Relaxed structures: P-4m2 Si3Ge(112) [diamond structure (110)] on Fd-3m Ge(110)

1 cell of Si3Ge(112) on 2 of Ge(110), with [1-10] along [001]; the film is strained by +3.4% and +3.2% in the plane and −1.6% along its normal. The learned potential PET-MAD placed the film on the substrate, for up to three pairs of terminations. DFT then relaxed up to 6 Å on each side of the interface, with the rest of the substrate held and the rest of the film rigid, and the same atoms of each slab alone.

The interface (Ge56H8Si36), relaxed in r2SCAN+rVV10:
100
Lattice="0 5.658 0 -8.0016 0 0 0 0 60.48" pbc="T T F"
H -7.991 1.942 7.556
H -3.99 1.942 7.556
H -6 5.136 7.552
H -1.999 5.136 7.552
Ge -7.998 2.852 8.798
Ge -3.997 2.852 8.798
Ge -5.997 4.229 8.797
Ge -1.997 4.229 8.797
Ge -5.998 0.001 10.769
Ge -1.997 0.001 10.769
Ge -7.998 1.418 10.769
Ge -3.997 1.418 10.769
Ge -8 2.829 12.771
Ge -3.999 2.829 12.771
Ge -5.999 4.246 12.771
Ge -1.998 4.246 12.771
Ge -6.001 0 14.772
Ge -2 0 14.772
Ge -4.001 1.415 14.772
Ge 0 1.415 14.772
Ge -4.001 2.829 16.772
Ge 0 2.829 16.772
Ge -6.001 4.244 16.772
Ge -2 4.244 16.772
Ge -6.001 0 18.773
Ge -2 0 18.773
Ge -4.001 1.415 18.773
Ge 0 1.415 18.773
Ge -4.001 2.829 20.773
Ge 0 2.829 20.773
Ge -6.001 4.244 20.773
Ge -2 4.244 20.773
Ge -6.001 0 22.774
Ge -2 0 22.774
Ge -4.001 1.415 22.774
Ge 0 1.415 22.774
Ge -4.004 2.826 24.772
Ge -0.003 2.831 24.772
Ge -6.002 4.245 24.775
Ge -2.005 4.244 24.772
Ge -4.004 1.419 26.777
Ge -0.007 1.417 26.769
Ge -6.009 5.657 26.777
Ge -2.003 5.651 26.776
Ge -4.01 2.838 28.776
Ge -0.006 2.798 28.792
Ge -6.022 4.251 28.787
Ge -1.995 4.255 28.792
Si -1.985 0.024 30.731
Ge -4.021 1.37 30.743
Si 0.001 1.376 30.746
Si -6.036 5.648 30.747
Si -7.989 2.828 32.623
Si -6.013 4.215 32.643
Ge -2.013 4.206 32.636
Si -4.039 2.828 32.659
Si -5.992 5.651 34.542
Si -4.015 1.388 34.553
Ge -0.013 1.383 34.558
Si -2.037 5.655 34.567
Si -3.984 2.813 36.459
Si -0.04 2.841 36.487
Ge -6.004 4.204 36.48
Si -2.017 4.22 36.466
Si -6.05 0.011 38.394
Ge -4.013 1.375 38.387
Si -0.026 1.391 38.373
Si -1.993 5.642 38.366
Si -4.059 2.841 40.301
Si -0.002 2.813 40.273
Si -6.037 4.22 40.28
Ge -2.022 4.204 40.294
Si -2.068 0.011 42.209
Si -4.046 1.391 42.187
Ge -0.031 1.375 42.201
Si -6.013 5.642 42.18
Si -4.022 2.813 44.087
Si -0.077 2.841 44.116
Ge -6.042 4.204 44.108
Si -2.055 4.22 44.095
Si -6.088 0.011 46.023
Ge -4.051 1.375 46.016
Si -0.064 1.391 46.002
Si -2.03 5.642 45.994
Si -4.08 2.838 47.931
Si -0.024 2.826 47.891
Si -6.056 4.224 47.906
Ge -2.046 4.207 47.922
Si -6.026 0.003 49.796
Si -2.072 0.025 49.829
Si -4.052 1.38 49.802
Ge -0.041 1.385 49.827
Si -4.024 2.838 51.654
Si -0.068 2.895 51.687
Ge -6.029 4.184 51.673
Si -2.062 4.195 51.655
H -4.014 2.042 52.92
H -0.068 2.094 52.948
H -2.087 4.975 52.931
H -6.005 5.018 52.966

The strained slab of P-4m2 Si3Ge(112) [diamond structure (110)] alone (Ge12H4Si36), relaxed in r2SCAN+rVV10:
52
Lattice="0 5.658 0 -8.0016 0 0 0 0 35.84" pbc="T T F"
Ge -4.049 1.526 6.765
Si -0.006 1.364 7.004
Si -2.059 0.373 7.544
Si -5.992 0.314 7.567
Si -8 2.818 8.85
Si -4.051 2.747 8.884
Si -6.002 4.11 8.914
Ge -2.047 4.109 8.881
Si -6.002 0.002 10.77
Si -2.045 0.002 10.799
Si -4.021 1.375 10.798
Ge -0.026 1.391 10.793
Si -3.995 2.809 12.695
Si -0.051 2.837 12.724
Ge -6.016 4.2 12.716
Si -2.029 4.216 12.702
Si -6.062 0.007 14.631
Ge -4.024 1.371 14.623
Si -0.038 1.387 14.61
Si -2.004 5.638 14.602
Si -4.071 2.837 16.538
Si -0.013 2.809 16.509
Si -6.048 4.216 16.517
Ge -2.033 4.2 16.531
Si -2.079 0.007 18.445
Si -4.057 1.387 18.424
Ge -0.042 1.371 18.438
Si -6.024 5.638 18.416
Si -4.033 2.809 20.323
Ge -6.053 4.2 20.345
Si -2.066 4.216 20.331
Si -0.088 2.837 20.352
Si -0.075 1.387 22.238
Si -2.042 5.638 22.231
Si -6.099 0.007 22.259
Ge -4.062 1.371 22.252
Si -0.035 2.822 24.128
Si -6.068 4.22 24.142
Si -4.091 2.834 24.167
Ge -2.057 4.203 24.159
Si -4.064 1.376 26.039
Si -6.037 5.657 26.032
Si -2.083 0.021 26.066
Ge -0.052 1.381 26.063
Si -4.035 2.835 27.891
Si -0.079 2.891 27.923
Ge -6.04 4.18 27.909
Si -2.074 4.191 27.892
H -4.025 2.038 29.157
H -0.079 2.09 29.184
H -6.017 5.014 29.203
H -2.099 4.971 29.168
